Relaxed structures from a DFT study of a Mo vacancy near the interface of h-BN on monolayer MoS2

They can include metastable forms and reference structures, such as a clean host or a free molecule. Learned potentials proposed many of the starting structures, and made any amorphous part.

A periodic cell (B126Mo25N126S52, charge +2), relaxed in HSE06+D3(BJ):
329
Lattice="11.4384 0 0 0 19.8119 0 0 0 16.3476" pbc="T T T"
S 4.902 7.565 1.525
S 10.05 9.279 1.517
S 7.013 9.915 1.531
S 3.991 10.693 1.478
S 0.885 11.446 1.476
S 9.175 12.288 1.503
S 6.149 12.989 1.507
S 3.073 13.737 1.516
S 11.424 14.498 1.518
S 8.355 15.264 1.535
S 5.281 16.011 1.531
S 2.2 16.758 1.532
S 10.562 17.518 1.542
S 7.487 18.281 1.549
S 4.41 19.036 1.549
S 1.333 19.779 1.547
S 9.688 0.721 1.557
S 6.61 1.493 1.57
S 3.548 2.257 1.562
S 0.447 3.002 1.576
S 8.787 3.707 1.57
S 5.744 4.527 1.585
S 2.646 5.285 1.603
S 10.948 5.975 1.616
S 7.979 6.845 1.573
S 1.526 8.248 2.01
Mo 5.233 9.384 3.05
Mo 2.277 10.293 3.029
Mo 10.469 10.966 2.967
Mo 7.445 11.721 3.05
Mo 4.402 12.462 3.043
Mo 1.298 13.213 3.039
Mo 7.931 0.222 3.1
Mo 4.851 0.983 3.101
Mo 1.796 1.72 3.09
Mo 10.131 2.468 3.108
Mo 7.048 3.253 3.122
Mo 3.974 4.019 3.123
Mo 9.265 5.474 3.067
Mo 6.21 6.321 3.099
Mo 3.25 7.013 3.097
Mo 8.328 8.687 3.111
Mo 9.675 13.999 3.069
Mo 6.593 14.74 3.065
Mo 3.523 15.492 3.062
Mo 0.442 16.246 3.071
Mo 8.803 17.015 3.083
Mo 5.727 17.766 3.083
Mo 2.65 18.514 3.079
Mo 11.013 19.273 3.088
Mo 0.862 4.705 3.195
S 1.487 8.315 4.087
S 0.856 11.419 4.546
S 9.692 0.702 4.642
S 6.607 1.476 4.646
S 3.538 2.233 4.646
S 5.751 4.545 4.647
S 11.047 5.903 4.646
S 7.991 6.842 4.612
S 4.912 7.612 4.64
S 10.007 9.182 4.558
S 6.969 9.949 4.583
S 3.968 10.696 4.597
S 9.214 12.197 4.582
S 6.143 12.973 4.598
S 3.065 13.716 4.58
S 0.003 14.473 4.603
S 8.352 15.242 4.61
S 5.274 15.99 4.61
S 2.204 16.741 4.609
S 10.57 17.502 4.619
S 7.483 18.262 4.629
S 4.403 19.015 4.625
S 1.339 19.761 4.625
S 0.464 2.898 4.656
S 8.816 3.741 4.653
S 2.686 5.309 4.673
N 5.575 9.746 7.842
B 5.848 11.163 7.845
N 7.21 11.634 7.839
N 4.758 12.106 7.842
N 8.843 0.312 7.943
B 2.581 0.782 7.917
B 0.129 1.255 7.894
N 3.942 1.254 7.934
N 1.491 1.727 7.889
B 9.115 1.726 7.922
B 6.665 2.196 7.938
N 10.477 2.199 7.894
B 4.214 2.669 7.922
N 8.026 2.67 7.918
B 1.763 3.142 7.909
N 5.575 3.141 7.914
N 3.124 3.614 7.909
B 10.75 3.614 7.915
N 0.674 4.086 7.914
B 8.299 4.084 7.917
B 5.848 4.556 7.905
N 9.661 4.558 7.925
B 3.396 5.028 7.922
N 7.21 5.029 7.9
B 0.945 5.501 7.941
N 4.758 5.501 7.899
N 2.307 5.973 7.934
B 9.933 5.972 7.942
B 7.483 6.443 7.907
N 11.295 6.445 7.95
B 5.031 6.915 7.895
N 8.844 6.916 7.926
B 2.579 7.386 7.906
N 6.393 7.387 7.88
B 0.126 7.859 7.923
N 3.941 7.86 7.886
N 1.49 8.331 7.87
B 9.116 8.33 7.914
B 6.665 8.802 7.869
N 10.478 8.802 7.92
B 4.213 9.275 7.87
N 8.027 9.274 7.872
B 1.761 9.748 7.881
N 3.123 10.218 7.862
B 10.749 10.218 7.899
N 0.673 10.689 7.886
B 8.299 10.69 7.865
N 9.661 11.161 7.875
B 3.396 11.635 7.859
B 0.945 12.106 7.873
N 2.307 12.577 7.855
B 9.933 12.577 7.871
N 11.294 13.048 7.861
B 7.482 13.05 7.869
B 5.032 13.523 7.877
N 8.844 13.521 7.868
B 2.581 13.994 7.871
N 6.393 13.993 7.889
B 0.129 14.465 7.869
N 3.942 14.465 7.887
N 1.491 14.936 7.867
B 9.116 14.938 7.9
B 6.665 15.409 7.941
N 10.477 15.408 7.881
B 4.215 15.88 7.935
N 8.027 15.88 7.942
B 1.764 16.352 7.896
N 3.126 16.822 7.928
B 10.75 16.824 7.902
N 0.674 17.294 7.889
N 9.66 17.766 7.932
B 0.947 18.709 7.901
N 2.309 19.18 7.916
B 9.932 19.18 7.927
N 11.294 19.652 7.892
B 5.031 0.31 7.972
N 6.392 0.783 7.972
N 5.577 16.351 7.97
B 8.299 17.295 7.966
B 5.849 17.766 7.996
B 3.399 18.237 7.95
N 7.21 18.237 7.998
N 4.759 18.708 7.986
B 7.481 19.651 7.98
N 6.668 8.802 11.248
B 10.481 8.802 11.249
N 4.217 9.273 11.245
B 8.03 9.273 11.246
N 1.766 9.745 11.242
B 5.579 9.745 11.243
B 3.128 10.217 11.241
N 10.754 10.217 11.24
B 0.677 10.689 11.239
N 8.302 10.688 11.238
N 5.851 11.16 11.236
B 9.664 11.16 11.237
N 3.4 11.632 11.235
B 7.213 11.632 11.236
N 0.949 12.104 11.234
B 4.762 12.104 11.235
B 2.311 12.576 11.234
N 9.936 12.575 11.234
N 7.485 13.047 11.234
B 11.298 13.047 11.235
N 5.034 13.518 11.235
B 8.847 13.519 11.236
N 2.583 13.99 11.236
B 6.396 13.991 11.236
N 0.132 14.462 11.237
B 3.945 14.462 11.238
B 1.494 14.934 11.239
N 9.119 14.933 11.239
N 6.668 15.405 11.241
B 10.481 15.406 11.241
N 4.217 15.877 11.243
B 8.03 15.877 11.244
N 1.766 16.349 11.246
B 5.579 16.349 11.246
B 3.127 16.82 11.249
N 10.753 16.82 11.249
N 5.034 0.311 11.268
B 8.847 0.31 11.267
N 2.583 0.782 11.27
B 6.396 0.782 11.269
N 0.132 1.254 11.271
B 3.945 1.254 11.271
B 1.494 1.725 11.272
N 9.119 1.726 11.272
N 6.668 2.198 11.274
B 10.481 2.197 11.273
N 4.217 2.669 11.274
B 8.03 2.669 11.274
N 1.766 3.141 11.274
B 5.579 3.14 11.274
B 3.128 3.612 11.274
N 10.753 3.612 11.274
B 0.677 4.084 11.273
N 8.302 4.084 11.274
N 5.851 4.556 11.273
B 9.664 4.556 11.272
N 3.4 5.028 11.271
B 7.213 5.027 11.271
N 0.949 5.499 11.269
B 4.762 5.499 11.269
B 2.311 5.971 11.267
N 9.936 5.971 11.267
N 7.485 6.443 11.264
B 11.298 6.442 11.264
N 5.034 6.915 11.261
B 8.847 6.914 11.261
N 2.583 7.386 11.259
B 6.396 7.386 11.258
N 0.132 7.858 11.255
B 3.945 7.858 11.255
B 1.494 8.33 11.252
N 9.119 8.33 11.252
B 0.676 17.292 11.251
N 8.302 17.292 11.252
N 5.851 17.764 11.255
B 9.664 17.764 11.254
N 3.4 18.235 11.257
B 7.213 18.236 11.257
N 0.949 18.707 11.26
B 4.762 18.707 11.26
B 2.31 19.179 11.262
N 9.936 19.179 11.262
N 7.485 19.651 11.265
B 11.298 19.65 11.265
B 6.669 15.407 14.535
B 4.219 15.878 14.547
N 8.03 15.878 14.54
N 5.58 16.349 14.518
B 8.302 17.293 14.536
B 5.852 17.764 14.514
N 7.213 18.235 14.519
N 4.763 18.706 14.537
B 5.035 0.308 14.569
N 8.846 0.309 14.596
B 2.584 0.78 14.627
N 6.396 0.78 14.575
N 3.946 1.252 14.616
B 9.119 1.723 14.628
B 6.668 2.194 14.616
B 4.218 2.666 14.634
N 8.03 2.667 14.638
B 1.767 3.139 14.647
N 5.579 3.139 14.643
N 3.128 3.612 14.649
B 10.754 3.611 14.642
N 0.678 4.084 14.639
B 8.303 4.082 14.64
B 5.852 4.553 14.649
N 9.665 4.555 14.636
B 3.4 5.026 14.634
B 0.949 5.498 14.611
N 2.311 5.971 14.619
B 9.937 5.969 14.604
B 7.487 6.441 14.627
N 11.299 6.442 14.591
B 5.035 6.913 14.632
N 8.848 6.913 14.601
B 2.584 7.384 14.617
N 6.397 7.385 14.637
B 0.13 7.855 14.587
N 3.945 7.858 14.626
N 1.494 8.329 14.632
B 9.12 8.327 14.583
B 6.67 8.8 14.622
N 10.482 8.799 14.566
B 4.217 9.273 14.614
N 8.031 9.271 14.608
B 1.765 9.745 14.592
N 5.579 9.744 14.634
N 3.127 10.216 14.605
B 10.753 10.215 14.569
N 0.676 10.686 14.569
B 8.303 10.687 14.604
B 5.852 11.161 14.619
N 9.664 11.158 14.594
B 3.4 11.632 14.598
N 7.214 11.631 14.623
B 0.949 12.103 14.582
N 4.762 12.103 14.614
N 2.311 12.574 14.599
B 9.936 12.575 14.591
B 7.486 13.048 14.591
N 11.298 13.046 14.598
B 5.035 13.52 14.583
N 8.847 13.519 14.592
B 2.584 13.991 14.592
N 6.397 13.991 14.573
B 0.132 14.463 14.599
N 3.946 14.462 14.577
N 1.495 14.933 14.606
B 9.119 14.935 14.571
N 10.481 15.405 14.595
B 1.768 16.349 14.594
N 3.13 16.82 14.567
B 10.754 16.821 14.592
N 0.678 17.291 14.612
N 9.664 17.764 14.575
B 3.402 18.235 14.566
B 0.95 18.706 14.619
N 2.313 19.177 14.613
B 9.936 19.178 14.599
B 7.485 19.649 14.555
N 11.298 19.649 14.64
B 0.133 1.252 14.652
N 1.495 1.724 14.662
N 10.481 2.196 14.659
N 7.214 5.026 14.652
N 4.762 5.499 14.651

A periodic cell (B126Mo25N126S52, charge -3, net moment 1 μB), relaxed in HSE06+D3(BJ):
329
Lattice="11.4384 0 0 0 19.8119 0 0 0 16.3476" pbc="T T T"
S 9.582 0.649 1.542
S 6.507 1.435 1.546
S 0.363 2.895 1.545
S 8.721 3.678 1.546
S 2.573 5.222 1.545
S 4.806 7.55 1.531
S 3.869 10.621 1.522
S 0.757 11.397 1.542
S 9.103 12.187 1.542
S 6.045 12.916 1.536
S 11.322 14.419 1.546
S 8.233 15.191 1.54
S 5.16 15.936 1.543
S 2.088 16.68 1.544
S 10.449 17.439 1.544
S 7.366 18.21 1.544
S 4.291 18.968 1.546
S 1.221 19.701 1.542
S 3.44 2.196 1.551
S 5.675 4.512 1.561
S 10.934 5.884 1.561
S 7.939 6.814 1.573
S 9.967 9.196 1.556
S 6.916 9.885 1.554
S 2.975 13.651 1.552
S 1.32 8.203 2.068
Mo 7.82 0.159 3.08
Mo 4.749 0.923 3.08
Mo 1.677 1.643 3.08
Mo 10.036 2.402 3.08
Mo 6.962 3.196 3.08
Mo 3.9 3.972 3.08
Mo 0.831 4.647 3.079
Mo 9.209 5.43 3.08
Mo 6.145 6.304 3.079
Mo 3.11 6.963 3.079
Mo 8.272 8.66 3.08
Mo 5.164 9.349 3.079
Mo 2.14 10.215 3.079
Mo 10.429 10.952 3.08
Mo 7.353 11.672 3.079
Mo 4.312 12.389 3.079
Mo 1.206 13.16 3.079
Mo 9.546 13.946 3.079
Mo 6.479 14.682 3.079
Mo 3.41 15.426 3.079
Mo 0.329 16.183 3.079
Mo 8.682 16.95 3.079
Mo 5.608 17.704 3.08
Mo 2.535 18.446 3.08
Mo 10.899 19.201 3.08
S 1.322 8.204 4.093
S 9.582 0.649 4.617
S 6.507 1.435 4.614
S 3.44 2.197 4.609
S 0.364 2.895 4.614
S 8.722 3.678 4.613
S 5.675 4.513 4.598
S 2.573 5.223 4.613
S 10.934 5.884 4.599
S 7.939 6.814 4.586
S 4.806 7.55 4.628
S 9.967 9.196 4.604
S 6.916 9.885 4.605
S 3.869 10.621 4.636
S 0.757 11.397 4.617
S 9.103 12.187 4.617
S 6.045 12.916 4.623
S 2.975 13.651 4.607
S 11.322 14.419 4.613
S 8.233 15.191 4.619
S 5.16 15.936 4.616
S 2.088 16.679 4.615
S 10.448 17.439 4.615
S 7.366 18.21 4.616
S 4.291 18.968 4.613
S 1.221 19.701 4.617
B 2.612 0.804 7.902
B 0.159 1.277 7.886
N 3.974 1.274 7.93
N 1.522 1.747 7.885
B 9.147 1.748 7.919
B 6.696 2.219 7.924
N 10.508 2.219 7.897
B 4.245 2.691 7.898
N 8.057 2.689 7.918
B 1.794 3.164 7.885
N 5.607 3.161 7.902
N 3.156 3.634 7.896
B 10.782 3.637 7.891
N 0.706 4.107 7.906
B 8.332 4.107 7.886
B 5.88 4.579 7.871
N 9.693 4.577 7.91
N 7.242 5.049 7.877
B 3.428 5.051 7.894
B 0.977 5.523 7.921
N 4.79 5.522 7.888
N 2.339 5.994 7.933
B 9.967 5.993 7.912
B 7.517 6.466 7.877
B 5.064 6.938 7.889
N 8.878 6.936 7.917
B 2.612 7.408 7.924
N 6.425 7.409 7.89
B 0.158 7.879 7.942
N 3.973 7.881 7.928
N 1.522 8.352 7.921
B 9.15 8.351 7.917
B 6.698 8.823 7.887
B 4.245 9.295 7.915
N 8.059 9.294 7.909
B 1.794 9.767 7.932
N 5.607 9.767 7.9
N 3.155 10.238 7.938
B 10.781 10.236 7.932
N 0.704 10.709 7.947
B 8.332 10.708 7.89
B 5.88 11.181 7.883
N 9.693 11.181 7.919
B 3.428 11.652 7.905
N 7.242 11.654 7.883
B 0.977 12.123 7.905
N 4.79 12.126 7.897
N 2.339 12.596 7.904
B 9.964 12.595 7.897
B 7.514 13.068 7.894
N 11.326 13.068 7.9
B 5.063 13.54 7.9
N 8.875 13.542 7.908
B 2.612 14.011 7.885
N 6.425 14.014 7.921
B 0.16 14.483 7.882
N 3.974 14.485 7.91
N 1.522 14.956 7.883
B 9.147 14.956 7.921
N 10.509 15.428 7.91
B 4.247 15.899 7.934
B 1.795 16.37 7.891
N 3.158 16.842 7.929
B 10.78 16.843 7.912
N 0.705 17.314 7.9
B 3.43 18.257 7.939
B 0.977 18.73 7.897
N 2.34 19.2 7.915
B 9.963 19.202 7.938
N 11.325 19.672 7.906
B 5.062 0.332 7.963
N 8.874 0.332 7.965
N 6.423 0.803 7.98
N 11.328 6.465 7.957
N 10.511 8.822 7.964
B 6.697 15.428 7.955
N 8.058 15.9 7.971
N 5.608 16.371 7.984
B 8.33 17.315 7.982
B 5.88 17.786 7.997
N 9.691 17.787 7.959
N 7.241 18.258 8.018
N 4.791 18.728 7.989
B 7.513 19.673 7.987
N 5.062 0.329 11.254
B 8.875 0.329 11.254
N 2.611 0.8 11.254
B 6.424 0.801 11.254
N 0.16 1.272 11.254
B 3.973 1.272 11.254
B 1.521 1.744 11.254
N 9.147 1.744 11.254
N 6.696 2.216 11.254
B 10.509 2.216 11.254
N 4.245 2.687 11.254
B 8.058 2.688 11.254
N 1.794 3.159 11.253
B 5.607 3.159 11.254
B 3.156 3.631 11.254
N 10.781 3.631 11.254
B 0.704 4.103 11.253
N 8.33 4.102 11.254
N 5.879 4.574 11.254
B 9.692 4.575 11.253
N 3.428 5.045 11.253
B 7.241 5.046 11.253
N 0.977 5.517 11.253
B 4.79 5.517 11.253
B 2.338 5.989 11.253
N 9.964 5.989 11.253
N 7.513 6.461 11.253
B 11.325 6.461 11.253
N 5.062 6.932 11.253
B 8.875 6.932 11.253
N 2.611 7.404 11.253
B 6.424 7.404 11.253
N 0.16 7.876 11.253
B 3.973 7.876 11.253
B 1.521 8.347 11.253
N 9.147 8.348 11.253
N 6.696 8.819 11.253
B 10.508 8.819 11.253
N 4.245 9.291 11.253
B 8.058 9.29 11.253
N 1.794 9.763 11.253
B 5.607 9.762 11.253
B 3.155 10.234 11.253
N 10.781 10.235 11.253
B 0.704 10.706 11.253
N 8.33 10.706 11.253
N 5.879 11.178 11.253
B 9.692 11.177 11.253
N 3.428 11.65 11.253
B 7.241 11.649 11.253
N 0.977 12.121 11.253
B 4.79 12.121 11.253
B 2.338 12.592 11.253
N 9.964 12.593 11.253
N 7.513 13.065 11.253
B 11.326 13.064 11.253
N 5.062 13.536 11.253
B 8.875 13.536 11.253
N 2.611 14.008 11.253
B 6.424 14.008 11.253
N 0.16 14.48 11.253
B 3.973 14.479 11.253
B 1.522 14.951 11.253
N 9.148 14.951 11.253
N 6.696 15.423 11.253
B 10.509 15.423 11.253
N 4.245 15.895 11.253
B 8.058 15.895 11.253
N 1.794 16.367 11.253
B 5.607 16.367 11.253
B 3.156 16.838 11.253
N 10.781 16.838 11.253
B 0.705 17.31 11.253
N 8.331 17.31 11.253
N 5.879 17.782 11.253
B 9.692 17.782 11.253
N 3.428 18.253 11.253
B 7.241 18.254 11.254
N 0.977 18.725 11.253
B 4.79 18.726 11.254
B 2.339 19.197 11.253
N 9.964 19.197 11.254
N 7.513 19.669 11.254
B 11.326 19.669 11.254
B 5.064 0.323 14.544
N 8.875 0.323 14.543
N 6.425 0.794 14.528
N 11.329 6.457 14.549
N 10.512 8.814 14.543
N 8.059 15.892 14.534
N 5.609 16.362 14.523
B 8.331 17.306 14.525
B 5.881 17.777 14.509
N 9.692 17.778 14.548
N 7.242 18.249 14.489
N 4.792 18.719 14.518
B 7.514 19.664 14.521
B 2.613 0.796 14.606
B 0.16 1.268 14.622
N 3.975 1.265 14.578
N 1.523 1.738 14.622
B 9.148 1.739 14.589
B 6.697 2.21 14.584
N 10.509 2.21 14.611
B 4.247 2.683 14.609
N 8.058 2.681 14.589
B 1.795 3.156 14.622
N 5.608 3.153 14.606
N 3.157 3.626 14.611
B 10.783 3.628 14.616
N 0.707 4.098 14.6
B 8.333 4.098 14.621
B 5.881 4.57 14.636
N 9.694 4.569 14.597
B 3.429 5.043 14.612
N 7.243 5.041 14.63
B 0.978 5.514 14.584
N 4.791 5.513 14.618
N 2.34 5.985 14.573
B 9.968 5.985 14.594
B 7.518 6.457 14.629
B 5.065 6.929 14.618
N 8.879 6.928 14.589
B 2.613 7.399 14.583
N 6.426 7.4 14.616
B 0.159 7.87 14.565
N 3.974 7.872 14.578
N 1.523 8.343 14.586
B 9.151 8.343 14.59
B 6.699 8.815 14.619
B 4.247 9.287 14.592
N 8.06 9.286 14.598
B 1.795 9.759 14.575
N 5.608 9.758 14.606
N 3.156 10.23 14.569
B 10.782 10.227 14.576
N 0.705 10.7 14.561
B 8.333 10.699 14.617
B 5.881 11.172 14.623
N 9.694 11.173 14.588
B 3.429 11.644 14.602
N 7.243 11.645 14.623
B 0.978 12.114 14.602
N 4.791 12.117 14.609
N 2.34 12.588 14.603
B 9.965 12.586 14.61
B 7.515 13.059 14.612
N 11.327 13.06 14.607
B 5.064 13.531 14.606
N 8.876 13.533 14.599
B 2.613 14.002 14.622
N 6.426 14.005 14.584
B 0.161 14.474 14.625
N 3.975 14.476 14.596
N 1.523 14.947 14.623
B 9.148 14.947 14.585
B 6.698 15.419 14.55
N 10.51 15.42 14.597
B 4.248 15.89 14.572
B 1.796 16.362 14.616
N 3.158 16.834 14.577
B 10.781 16.834 14.594
N 0.706 17.306 14.607
B 3.431 18.248 14.569
B 0.978 18.721 14.611
N 2.341 19.191 14.593
B 9.964 19.193 14.57
N 11.326 19.664 14.601

A periodic cell (B126Mo25N126S52, charge -4), relaxed in HSE06+D3(BJ):
329
Lattice="11.4384 0 0 0 19.8119 0 0 0 16.3476" pbc="T T T"
S 9.588 0.715 1.544
S 6.515 1.498 1.546
S 0.364 2.966 1.547
S 8.729 3.76 1.549
S 4.827 7.627 1.524
S 3.914 10.684 1.509
S 9.126 12.238 1.541
S 6.071 12.972 1.537
S 11.34 14.47 1.547
S 8.25 15.247 1.542
S 5.172 15.992 1.544
S 2.099 16.737 1.546
S 10.46 17.498 1.545
S 7.376 18.269 1.545
S 4.3 19.029 1.548
S 1.227 19.764 1.543
S 3.443 2.262 1.553
S 5.676 4.573 1.566
S 2.57 5.299 1.556
S 10.948 5.979 1.567
S 7.923 6.868 1.558
S 10.009 9.232 1.564
S 6.958 9.934 1.555
S 0.774 11.435 1.554
S 2.991 13.702 1.555
S 1.36 8.277 2.068
Mo 7.826 0.221 3.08
Mo 4.756 0.986 3.08
Mo 1.678 1.708 3.08
Mo 10.041 2.471 3.08
Mo 6.973 3.257 3.08
Mo 3.898 4.039 3.08
Mo 0.818 4.72 3.08
Mo 9.18 5.527 3.08
Mo 6.152 6.372 3.08
Mo 3.149 7.05 3.08
Mo 8.278 8.67 3.079
Mo 5.204 9.423 3.08
Mo 2.208 10.274 3.08
Mo 10.432 10.992 3.079
Mo 7.383 11.727 3.079
Mo 4.343 12.444 3.079
Mo 1.221 13.208 3.079
Mo 9.563 13.999 3.079
Mo 6.496 14.741 3.079
Mo 3.423 15.481 3.079
Mo 0.342 16.24 3.079
Mo 8.695 17.009 3.079
Mo 5.617 17.762 3.079
Mo 2.544 18.507 3.08
Mo 10.906 19.261 3.08
S 1.359 8.277 4.09
S 9.588 0.715 4.615
S 6.515 1.498 4.613
S 3.443 2.262 4.607
S 0.364 2.966 4.613
S 8.729 3.76 4.61
S 5.676 4.573 4.594
S 2.57 5.299 4.604
S 10.949 5.979 4.592
S 7.924 6.868 4.601
S 4.828 7.627 4.635
S 10.01 9.232 4.595
S 6.958 9.934 4.604
S 3.914 10.685 4.65
S 0.774 11.435 4.605
S 9.126 12.238 4.618
S 6.072 12.972 4.622
S 2.991 13.702 4.604
S 11.34 14.47 4.612
S 8.25 15.247 4.617
S 5.172 15.992 4.615
S 2.1 16.737 4.613
S 10.46 17.498 4.614
S 7.376 18.269 4.614
S 4.3 19.029 4.612
S 1.227 19.764 4.616
B 2.607 0.783 7.894
B 0.155 1.256 7.881
N 3.969 1.253 7.922
N 1.518 1.726 7.882
B 9.142 1.727 7.91
B 6.692 2.198 7.911
N 10.504 2.197 7.894
B 4.241 2.67 7.888
N 8.053 2.668 7.909
B 1.79 3.144 7.883
N 5.603 3.14 7.891
N 3.152 3.613 7.894
B 10.778 3.616 7.889
N 0.702 4.085 7.911
B 8.328 4.086 7.877
B 5.876 4.558 7.86
N 9.689 4.556 7.91
B 3.424 5.031 7.892
N 7.238 5.028 7.871
B 0.972 5.502 7.925
N 4.786 5.501 7.886
N 2.335 5.973 7.94
B 9.963 5.972 7.91
B 7.513 6.445 7.87
B 5.059 6.917 7.885
N 8.874 6.915 7.915
B 2.608 7.387 7.924
N 6.421 7.387 7.89
B 0.154 7.857 7.94
N 3.968 7.86 7.93
N 1.518 8.33 7.92
B 9.146 8.33 7.911
B 6.694 8.802 7.883
B 4.242 9.274 7.909
N 8.055 9.273 7.906
B 1.789 9.746 7.922
N 5.603 9.746 7.899
N 3.151 10.217 7.931
B 10.776 10.214 7.918
N 0.7 10.688 7.934
B 8.328 10.686 7.882
B 5.876 11.159 7.878
N 9.689 11.16 7.911
B 3.424 11.631 7.893
N 7.238 11.633 7.883
B 0.972 12.101 7.888
N 4.786 12.105 7.896
N 2.334 12.575 7.892
B 9.96 12.573 7.888
B 7.51 13.046 7.896
N 11.322 13.047 7.889
B 5.059 13.518 7.901
N 8.871 13.52 7.91
B 2.608 13.989 7.876
N 6.421 13.992 7.93
B 0.155 14.461 7.873
N 3.97 14.463 7.912
N 1.518 14.934 7.879
B 9.143 14.934 7.923
N 10.504 15.407 7.91
B 4.242 15.877 7.936
B 1.79 16.349 7.887
N 3.153 16.821 7.93
B 10.776 16.821 7.911
N 0.7 17.293 7.899
B 3.425 18.235 7.935
B 0.973 18.708 7.892
N 2.335 19.178 7.911
B 9.959 19.18 7.933
N 11.321 19.651 7.903
B 5.058 0.31 7.954
N 8.869 0.31 7.96
N 6.419 0.781 7.972
N 11.324 6.444 7.965
N 10.507 8.801 7.961
B 6.693 15.406 7.962
N 8.054 15.879 7.98
N 5.604 16.349 7.991
B 8.325 17.293 7.984
B 5.875 17.764 7.998
N 9.687 17.765 7.961
N 7.236 18.236 8.019
N 4.786 18.706 7.987
B 7.508 19.651 7.98
N 5.059 0.309 11.253
B 8.872 0.31 11.253
N 2.608 0.78 11.253
B 6.42 0.782 11.253
N 0.157 1.252 11.253
B 3.969 1.253 11.253
B 1.518 1.725 11.254
N 9.144 1.724 11.253
N 6.693 2.196 11.253
B 10.505 2.197 11.253
N 4.242 2.667 11.254
B 8.054 2.669 11.253
N 1.79 3.139 11.254
B 5.603 3.14 11.254
B 3.152 3.611 11.254
N 10.778 3.611 11.254
B 0.701 4.083 11.254
N 8.326 4.083 11.254
N 5.875 4.554 11.254
B 9.688 4.555 11.254
N 3.425 5.026 11.254
B 7.237 5.027 11.254
N 0.973 5.497 11.254
B 4.786 5.498 11.254
B 2.335 5.969 11.254
N 9.96 5.969 11.254
N 7.509 6.441 11.254
B 11.322 6.441 11.254
N 5.058 6.912 11.254
B 8.871 6.913 11.254
N 2.607 7.384 11.253
B 6.42 7.384 11.253
N 0.156 7.856 11.253
B 3.969 7.856 11.253
B 1.517 8.327 11.253
N 9.143 8.328 11.253
N 6.692 8.799 11.253
B 10.505 8.799 11.253
N 4.241 9.271 11.253
B 8.054 9.271 11.253
N 1.79 9.743 11.253
B 5.603 9.742 11.253
B 3.152 10.214 11.253
N 10.778 10.215 11.253
B 0.701 10.686 11.253
N 8.326 10.686 11.253
N 5.876 11.158 11.253
B 9.688 11.157 11.253
N 3.424 11.63 11.253
B 7.237 11.629 11.253
N 0.974 12.102 11.253
B 4.786 12.101 11.253
B 2.335 12.572 11.253
N 9.961 12.573 11.253
N 7.51 13.045 11.253
B 11.322 13.044 11.253
N 5.059 13.517 11.253
B 8.872 13.516 11.253
N 2.607 13.989 11.253
B 6.421 13.988 11.253
N 0.157 14.46 11.253
B 3.969 14.46 11.253
B 1.518 14.931 11.253
N 9.144 14.932 11.253
N 6.693 15.403 11.253
B 10.506 15.403 11.253
N 4.242 15.875 11.253
B 8.055 15.875 11.253
N 1.79 16.347 11.253
B 5.604 16.347 11.253
B 3.152 16.819 11.253
N 10.778 16.819 11.253
B 0.701 17.291 11.253
N 8.327 17.291 11.253
N 5.876 17.762 11.253
B 9.689 17.762 11.253
N 3.425 18.234 11.253
B 7.238 18.234 11.253
N 0.974 18.706 11.253
B 4.787 18.706 11.253
B 2.335 19.178 11.253
N 9.961 19.178 11.253
N 7.51 19.649 11.253
B 11.323 19.65 11.253
N 8.869 0.308 14.547
N 6.419 0.779 14.535
N 11.324 6.442 14.542
N 10.507 8.799 14.546
B 6.693 15.403 14.544
N 8.054 15.877 14.527
N 5.604 16.347 14.515
B 8.325 17.291 14.523
B 5.875 17.762 14.509
N 9.686 17.763 14.546
N 7.236 18.234 14.487
N 4.786 18.704 14.52
B 7.508 19.649 14.527
B 5.058 0.308 14.553
B 2.607 0.781 14.613
B 0.155 1.254 14.626
N 3.969 1.25 14.585
N 1.518 1.723 14.625
B 9.142 1.725 14.597
B 6.692 2.196 14.596
N 10.504 2.195 14.613
B 4.241 2.668 14.619
N 8.053 2.666 14.598
B 1.79 3.142 14.624
N 5.603 3.138 14.616
N 3.152 3.611 14.613
B 10.777 3.614 14.618
N 0.702 4.083 14.596
B 8.328 4.084 14.631
B 5.876 4.556 14.647
N 9.689 4.554 14.597
B 3.424 5.028 14.615
N 7.238 5.026 14.636
B 0.972 5.5 14.582
N 4.786 5.499 14.621
N 2.335 5.971 14.567
B 9.963 5.97 14.597
B 7.512 6.443 14.637
B 5.059 6.915 14.622
N 8.874 6.913 14.592
B 2.608 7.384 14.583
N 6.421 7.385 14.617
B 0.154 7.855 14.567
N 3.968 7.857 14.577
N 1.518 8.328 14.587
B 9.146 8.328 14.596
B 6.694 8.8 14.624
B 4.242 9.271 14.598
N 8.055 9.271 14.601
B 1.789 9.743 14.585
N 5.603 9.743 14.608
N 3.151 10.215 14.576
B 10.776 10.212 14.589
N 0.7 10.685 14.573
B 8.328 10.684 14.624
B 5.876 11.157 14.628
N 9.689 11.158 14.595
B 3.424 11.629 14.613
N 7.238 11.63 14.624
B 0.972 12.099 14.618
N 4.786 12.102 14.61
N 2.334 12.573 14.614
B 9.96 12.571 14.619
B 7.51 13.044 14.611
N 11.322 13.045 14.618
B 5.059 13.516 14.605
N 8.871 13.518 14.597
B 2.608 13.987 14.63
N 6.421 13.99 14.576
B 0.155 14.459 14.633
N 3.97 14.461 14.594
N 1.518 14.932 14.628
B 9.142 14.932 14.583
N 10.504 15.405 14.596
B 4.242 15.875 14.571
B 1.79 16.346 14.62
N 3.153 16.818 14.576
B 10.776 16.819 14.596
N 0.7 17.291 14.608
B 3.425 18.233 14.572
B 0.972 18.706 14.615
N 2.335 19.176 14.596
B 9.959 19.178 14.574
N 11.321 19.649 14.604
